Relaxed crystal structures

NaCdSb (Pnma), relaxed in r2SCAN+rVV10:
{"group": "Pnma", "cell": {"a": 7.925, "b": 4.71, "c": 8.49}, "sites": [["Na", "4c", 0.0148, 0.25, 0.6804], ["Cd", "4c", 0.1494, 0.25, 0.0762], ["Sb", "4c", 0.7746, 0.25, 0.1058]]}

LiBaSb (Pnma), relaxed in r2SCAN+rVV10:
{"group": "Pnma", "cell": {"a": 8.453, "b": 5.015, "c": 8.634}, "sites": [["Ba", "4c", 0.9999, 0.25, 0.7081], ["Li", "4c", 0.1599, 0.25, 0.0764], ["Sb", "4c", 0.7852, 0.25, 0.0922]]}

NaMgSb (Pnma), relaxed in r2SCAN+rVV10:
{"group": "Pnma", "cell": {"a": 7.9, "b": 4.66, "c": 8.463}, "sites": [["Na", "4c", 0.0179, 0.25, 0.6716], ["Mg", "4c", 0.1435, 0.25, 0.0702], ["Sb", "4c", 0.7782, 0.25, 0.1127]]}

NaZnAs (Pnma), relaxed in r2SCAN+rVV10:
{"group": "Pnma", "cell": {"a": 7.27, "b": 4.223, "c": 7.408}, "sites": [["Na", "4c", 0.0068, 0.25, 0.6782], ["Zn", "4c", 0.1536, 0.25, 0.0787], ["As", "4c", 0.7929, 0.25, 0.1043]]}

LaPS (Pnma), relaxed in r2SCAN+rVV10:
{"group": "Pnma", "cell": {"a": 17.471, "b": 3.837, "c": 4.059}, "sites": [["La", "4c", 0.1427, 0.25, 0.7113], ["P", "4c", 0.0041, 0.25, 0.1712], ["S", "4c", 0.3142, 0.25, 0.7145]]}

LiCdP (Pnma), relaxed in r2SCAN:
{"group": "Pnma", "cell": {"a": 6.877, "b": 4.207, "c": 7.797}, "sites": [["Li", "4c", -0.0054, 0.25, 0.6412], ["Cd", "4c", 0.1453, 0.25, 0.0862], ["P", "4c", 0.749, 0.25, 0.0948]]}
